Relaxed structures: P63/mmc Mg(0001) on Im-3m Fe(110)

6 cells of Mg(0001) on 9 of Fe(110), with [11-20] along [3-3-1]; the film is strained by +3.6% and −2.3% in the plane and −0.3% along its normal. The learned potential PET-MAD placed the film on the substrate, for up to three pairs of terminations. DFT then relaxed up to 6 Å on each side of the interface, with the rest of the substrate held and the rest of the film rigid, and the same atoms of each slab alone.

The interface (Fe54Mg30), relaxed in r2SCAN+rVV10:
84
Lattice="-5.7691 2.3311 0 -4.9449 -6.9932 0 0 0 35.84" pbc="T T F"
Fe -6.593 -5.828 6.505
Fe -4.121 -5.828 6.505
Fe -7.417 -3.497 6.505
Fe -4.945 -3.497 6.505
Fe -2.473 -3.497 6.505
Fe -5.769 -1.166 6.505
Fe -3.297 -1.165 6.505
Fe -0.824 -1.165 6.505
Fe -4.121 1.165 6.505
Fe -8.242 -4.662 8.523
Fe -5.769 -4.662 8.523
Fe -3.297 -4.662 8.523
Fe -6.593 -2.331 8.523
Fe -4.121 -2.331 8.523
Fe -1.648 -2.331 8.523
Fe -4.945 0 8.523
Fe -2.473 0 8.523
Fe 0 0 8.523
Fe -6.593 -5.828 10.542
Fe -4.121 -5.828 10.542
Fe -7.417 -3.497 10.542
Fe -4.945 -3.497 10.542
Fe -2.473 -3.497 10.542
Fe -5.769 -1.166 10.542
Fe -3.297 -1.165 10.542
Fe -0.824 -1.165 10.542
Fe -4.121 1.165 10.542
Fe -5.772 -4.67 12.54
Fe -4.117 -2.324 12.541
Fe -8.247 -4.67 12.561
Fe -9.064 -2.334 12.551
Fe -6.595 -2.329 12.55
Fe -7.412 0.006 12.562
Fe -4.945 0.005 12.565
Fe -2.472 -0.001 12.558
Fe -5.769 2.324 12.565
Fe -4.944 -3.495 14.517
Fe -6.594 -5.848 14.561
Fe -9.879 -3.503 14.574
Fe -7.421 -3.509 14.561
Fe -2.47 -3.491 14.563
Fe -5.779 -1.159 14.577
Fe -3.296 -1.15 14.561
Fe -6.592 1.159 14.61
Fe -4.12 1.17 14.609
Fe -5.692 -4.696 16.477
Fe -4.201 -2.283 16.49
Fe -10.647 -4.635 16.635
Fe -3.272 -4.58 16.58
Fe -6.627 -2.425 16.567
Fe -5.01 0.001 16.642
Fe -2.468 -0.018 16.628
Fe -8.177 -4.668 16.675
Fe -1.708 -2.356 16.666
Mg -6.33 -4.485 18.98
Mg -9.229 -3.41 18.972
Mg -3.481 -2.644 18.963
Mg -6.327 -1.366 18.96
Mg -1.01 -0.696 18.988
Mg -3.849 0.572 19.002
Mg -5.331 -2.967 21.548
Mg -8.213 -1.807 21.539
Mg -5.117 -6.062 21.562
Mg -7.994 -4.892 21.58
Mg -2.77 -1.02 21.567
Mg -5.645 0.158 21.575
Mg -6.2 -4.545 24.14
Mg -9.085 -3.38 24.14
Mg -3.591 -2.603 24.14
Mg -6.475 -1.437 24.14
Mg -0.981 -0.66 24.14
Mg -3.865 0.505 24.14
Mg -5.094 -6.053 26.726
Mg -7.978 -4.887 26.726
Mg -5.368 -2.945 26.726
Mg -8.253 -1.779 26.726
Mg -2.759 -1.002 26.726
Mg -5.643 0.163 26.726
Mg -6.202 -4.543 29.332
Mg -9.086 -3.378 29.332
Mg -3.592 -2.601 29.332
Mg -6.477 -1.435 29.332
Mg -0.982 -0.658 29.332
Mg -3.867 0.508 29.332

The strained slab of P63/mmc Mg(0001) alone (Mg30), relaxed in r2SCAN+rVV10:
30
Lattice="-5.7691 2.3311 0 -4.9449 -6.9932 0 0 0 24" pbc="T T F"
Mg -6.218 -4.554 6.816
Mg -9.105 -3.389 6.814
Mg -3.606 -2.611 6.812
Mg -6.491 -1.446 6.813
Mg -0.996 -0.671 6.808
Mg -3.879 0.499 6.809
Mg -5.091 -6.091 9.416
Mg -7.974 -4.923 9.419
Mg -5.36 -2.98 9.419
Mg -8.247 -1.816 9.417
Mg -2.756 -1.04 9.417
Mg -5.639 0.126 9.418
Mg -6.209 -4.566 12
Mg -9.094 -3.401 12
Mg -3.599 -2.624 12
Mg -6.484 -1.458 12
Mg -0.99 -0.681 12
Mg -3.874 0.484 12
Mg -5.102 -6.074 14.586
Mg -7.987 -4.908 14.586
Mg -5.377 -2.966 14.586
Mg -8.262 -1.8 14.586
Mg -2.767 -1.023 14.586
Mg -5.652 0.142 14.586
Mg -6.21 -4.564 17.192
Mg -9.095 -3.399 17.192
Mg -3.601 -2.622 17.192
Mg -6.485 -1.456 17.192
Mg -0.991 -0.679 17.192
Mg -3.875 0.486 17.192
